Relaxed crystal structures

HfNi14Si (P4/mmm), relaxed in r2SCAN:
{"group": "P4/mmm", "cell": {"a": 5.011, "c": 7.041}, "sites": [["Ni", "1a", 0, 0, 0], ["Ni", "1c", 0.5, 0.5, 0], ["Ni", "2e", 0, 0.5, 0.5], ["Ni", "2f", 0, 0.5, 0], ["Ni", "8r", 0.257, 0.257, 0.2425], ["Hf", "1b", 0, 0, 0.5], ["Si", "1d", 0.5, 0.5, 0.5]]}

VNi14Si (P4/mmm), relaxed in r2SCAN:
{"group": "P4/mmm", "cell": {"a": 4.941, "c": 6.941}, "sites": [["Ni", "1a", 0, 0, 0], ["Ni", "1c", 0.5, 0.5, 0], ["Ni", "2e", 0, 0.5, 0.5], ["Ni", "2f", 0, 0.5, 0], ["Ni", "8r", 0.2514, 0.2514, 0.2512], ["V", "1b", 0, 0, 0.5], ["Si", "1d", 0.5, 0.5, 0.5]]}

TiNi14Si (Amm2), relaxed in r2SCAN:
{"group": "Amm2", "cell": {"a": 8.071, "b": 5.054, "c": 8.489}, "sites": [["Ti", "2a", 0, 0, 0], ["Si", "2a", 0, 0, 0.4936], ["Ni", "4d", 0, 0.2478, 0.2461], ["Ni", "4c", 0.255, 0, 0.1685], ["Ni", "4c", 0.2476, 0, 0.6677], ["Ni", "8f", 0.2493, 0.2467, 0.4188], ["Ni", "2b", 0.5, 0, 0.3396], ["Ni", "2b", 0.5, 0, 0.8396], ["Ni", "4e", 0.5, 0.2486, 0.5895]]}

ScNi14Si (P4/mmm), relaxed in r2SCAN:
{"group": "P4/mmm", "cell": {"a": 4.983, "c": 7.061}, "sites": [["Ni", "1a", 0, 0, 0], ["Ni", "1c", 0.5, 0.5, 0], ["Ni", "2e", 0, 0.5, 0.5], ["Ni", "2f", 0, 0.5, 0], ["Ni", "8r", 0.2564, 0.2564, 0.2425], ["Sc", "1b", 0, 0, 0.5], ["Si", "1d", 0.5, 0.5, 0.5]]}

MoNi14Si (P4/mmm), relaxed in r2SCAN:
{"group": "P4/mmm", "cell": {"a": 4.972, "c": 6.977}, "sites": [["Ni", "1a", 0, 0, 0], ["Ni", "1c", 0.5, 0.5, 0], ["Ni", "2e", 0, 0.5, 0.5], ["Ni", "2f", 0, 0.5, 0], ["Ni", "8r", 0.2534, 0.2534, 0.2487], ["Mo", "1b", 0, 0, 0.5], ["Si", "1d", 0.5, 0.5, 0.5]]}

TiNi14Si (C2/m), relaxed in r2SCAN:
{"group": "C2/m", "cell": {"a": 8.56, "b": 14.89, "c": 8.215, "beta": 100.22}, "sites": [["Ti", "2a", 0, 0, 0], ["Si", "2b", 0, 0.5, 0], ["Si", "4e", 0.25, 0.25, 0], ["Ni", "4g", 0, 0.1687, 0], ["Ni", "4g", 0, 0.333, 0], ["Ni", "8j", 0.2543, 0.0828, 0.0003], ["Ni", "4i", 0.8739, 0, 0.2539], ["Ni", "4i", 0.3746, 0, 0.25], ["Ni", "8j", 0.8732, 0.165, 0.245], ["Ni", "8j", 0.8736, 0.3335, 0.2468], ["Ni", "8j", 0.1256, 0.0843, 0.2523], ["Ni", "8j", 0.1289, 0.2501, 0.2473], ["Ni", "8j", 0.1221, 0.4173, 0.2481], ["Ni", "4h", 0, 0.0817, 0.5], ["Ti", "4h", 0, 0.2493, 0.5], ["Ni", "4h", 0, 0.4183, 0.5], ["Ni", "4i", 0.2514, 0, 0.499], ["Ni", "8j", 0.2514, 0.165, 0.5028]]}

VNi14Si (Pmmm), relaxed in r2SCAN:
{"group": "Pmmm", "cell": {"a": 4.946, "b": 4.996, "c": 6.9}, "sites": [["V", "1a", 0, 0, 0], ["Si", "1e", 0, 0.5, 0], ["Ni", "1b", 0.5, 0, 0], ["Ni", "1f", 0.5, 0.5, 0], ["Ni", "1c", 0, 0, 0.5], ["Ni", "1d", 0.5, 0, 0.5], ["Ni", "1g", 0, 0.5, 0.5], ["Ni", "1h", 0.5, 0.5, 0.5], ["Ni", "8A", 0.2478, 0.2512, 0.2492]]}

MoNi14Si (Pmmm), relaxed in r2SCAN:
{"group": "Pmmm", "cell": {"a": 4.968, "b": 5.011, "c": 6.979}, "sites": [["Mo", "1a", 0, 0, 0], ["Si", "1e", 0, 0.5, 0], ["Ni", "1b", 0.5, 0, 0], ["Ni", "1f", 0.5, 0.5, 0], ["Ni", "1c", 0, 0, 0.5], ["Ni", "1d", 0.5, 0, 0.5], ["Ni", "1g", 0, 0.5, 0.5], ["Ni", "1h", 0.5, 0.5, 0.5], ["Ni", "8A", 0.2522, 0.2533, 0.2528]]}

CrNi14Si (Pmmm), relaxed in r2SCAN:
{"group": "Pmmm", "cell": {"a": 4.955, "b": 4.979, "c": 6.939}, "sites": [["Cr", "1a", 0, 0, 0], ["Si", "1e", 0, 0.5, 0], ["Ni", "1b", 0.5, 0, 0], ["Ni", "1f", 0.5, 0.5, 0], ["Ni", "1c", 0, 0, 0.5], ["Ni", "1d", 0.5, 0, 0.5], ["Ni", "1g", 0, 0.5, 0.5], ["Ni", "1h", 0.5, 0.5, 0.5], ["Ni", "8A", 0.2483, 0.2528, 0.2514]]}
